Relaxed surfaces of PdLi2F6 (P-31m)

Miller indices refer to the conventional cell with roughly a = 4.9 Å, c = 4.4 Å. A slab's termination, or an adsorbate's site, needn't be the most stable one. Unless it was free, the lattice is the bulk crystal's, which may come from another functional.

A (10-10) slab (18 F, 6 Li and 3 Pd atoms), relaxed in r2SCAN:
27
Lattice="4.4222 0 0 0 4.8925 0 0 0 25.5788" pbc="T T F"
F 3.39 1.602 7.162
F 1.032 3.29 7.162
Li 2.211 0 7.301
F 1.118 0.886 8.543
Pd 0 2.446 8.535
F 3.304 4.007 8.543
F 3.334 1.634 9.91
F 1.089 3.259 9.91
Li 2.211 0 10.003
F 1.099 0.793 11.427
Li 2.211 2.446 11.364
F 3.324 4.099 11.427
Pd 0 0 12.789
F 3.321 1.574 12.789
F 1.101 3.318 12.789
F 1.099 0.793 14.151
Li 2.211 2.446 14.215
F 3.324 4.099 14.151
Li 2.211 0 15.576
F 3.334 1.634 15.669
F 1.089 3.259 15.669
F 1.118 0.886 17.036
Pd 0 2.446 17.044
F 3.304 4.007 17.036
Li 2.211 0 18.278
F 3.39 1.602 18.416
F 1.032 3.29 18.416

A (0001) slab (18 F, 6 Li and 3 Pd atoms), relaxed in r2SCAN:
27
Lattice="4.8925 0 0 -2.4463 4.237 0 0 0 27.5467" pbc="T T F"
Li 2.446 1.412 8.1
F 0.673 1.35 8.205
F -1.613 2.979 8.205
F 0.941 4.145 8.205
Pd 0 0 9.352
F 1.602 0.049 10.438
F 4.049 1.363 10.438
F 1.688 2.825 10.438
Li 0 2.825 11.492
Li 2.446 1.412 11.637
F 0.77 1.372 12.671
F -1.644 2.884 12.671
F 0.873 4.219 12.671
Pd 0 0 13.773
F 1.573 0.019 14.875
F 4.09 1.353 14.875
F 1.676 2.865 14.875
Li 0 2.825 15.909
Li 2.446 1.412 16.054
F 0.758 1.412 17.109
F -1.603 2.874 17.109
F 0.844 4.188 17.109
Pd 0 0 18.195
F 1.506 0.092 19.341
F 4.06 1.258 19.341
F 1.773 2.887 19.341
Li 0 2.825 19.447

A (10-11) slab (24 F, 8 Li and 4 Pd atoms), relaxed in r2SCAN:
36
Lattice="4.8925 0 0 2.4463 6.1244 0 0 0 26.0853" pbc="T T F"
F 5.769 3.453 6.732
F 3.432 2.454 7.588
F 4.174 4.991 8.15
Pd 4.935 3.267 8.371
F 0.807 1.491 8.59
Li 2.596 5.784 8.819
Li 2.509 2.022 9.112
F 1.673 3.984 9.223
F 3.282 0.42 9.819
F 4.014 3.028 10.148
F 3.348 5.636 10.737
Li 2.473 3.973 11.052
F 1.709 2.004 11.213
Pd 2.471 0.258 11.54
F 5.672 4.636 11.766
Li 4.861 2.796 11.923
F 4.037 1.045 12.33
F 3.245 3.606 12.81
F 1.648 0.111 13.275
F 5.748 2.672 13.755
Li 4.924 0.92 14.163
F 6.559 5.205 14.319
Pd 2.421 3.459 14.545
F 3.184 1.713 14.872
Li 4.866 5.868 15.033
F 3.991 4.205 15.349
F 0.878 0.689 15.937
F 1.611 3.297 16.267
F 5.666 5.857 16.862
Li 2.384 1.694 16.974
Li 4.743 4.057 17.266
F 4.085 2.226 17.495
Pd 4.85 0.449 17.714
F 3.165 4.85 17.935
F 1.461 1.262 18.498
F 4.016 0.264 19.353

A (20-21) slab (36 F, 12 Li and 6 Pd atoms), relaxed in r2SCAN:
54
Lattice="4.8925 0 0 2.4463 9.807 0 0 0 27.2447" pbc="T T F"
F 3.144 1.634 7.195
F 1.582 3.615 8.055
F 0.862 1.016 8.349
Li 4.869 4.56 8.578
Pd 2.366 2.068 8.829
F 3.33 5.818 9.017
F 3.952 3.092 9.313
Li 7.256 9.62 9.319
F 3.118 0.423 9.574
F 6.601 7.767 9.89
F 5.81 5.189 10.19
F 1.581 2.532 10.582
Li 4.952 8.791 10.622
Pd 2.488 6.177 10.688
Li 4.878 3.489 11.026
F 3.244 9.718 11.01
F 4.059 7.175 11.195
F 3.249 4.594 11.462
F 4.087 1.87 11.929
Li 2.411 2.921 12.284
F 5.781 9.123 12.269
F 1.664 6.57 12.401
Pd 4.907 0.325 12.72
F 5.659 3.916 12.826
Li 4.909 7.49 13.02
F 1.584 1.32 13.18
F 3.266 8.555 13.466
F 4.073 5.895 13.779
F 3.308 3.323 14.065
Li 2.43 6.959 14.224
F 4.126 0.727 14.419
Pd 4.878 4.317 14.525
F 5.674 7.879 14.844
Li 2.481 1.721 14.961
F 1.558 5.326 14.976
F 0.806 2.772 15.316
F 1.643 0.048 15.783
F 3.28 7.274 16.05
Li 4.907 1.153 16.219
F 4.094 4.731 16.235
Li 2.387 5.659 16.623
Pd 4.851 8.272 16.557
F 3.311 2.11 16.663
F 6.421 9.26 17.054
F 5.63 6.682 17.354
F 1.774 4.219 17.671
F 0.941 1.55 17.931
Li 4.975 4.829 17.926
F 4.008 8.632 18.228
Pd 2.526 2.574 18.415
Li 0.023 0.082 18.666
F 4.031 3.626 18.895
F 3.311 1.027 19.19
F 1.748 3.009 20.05
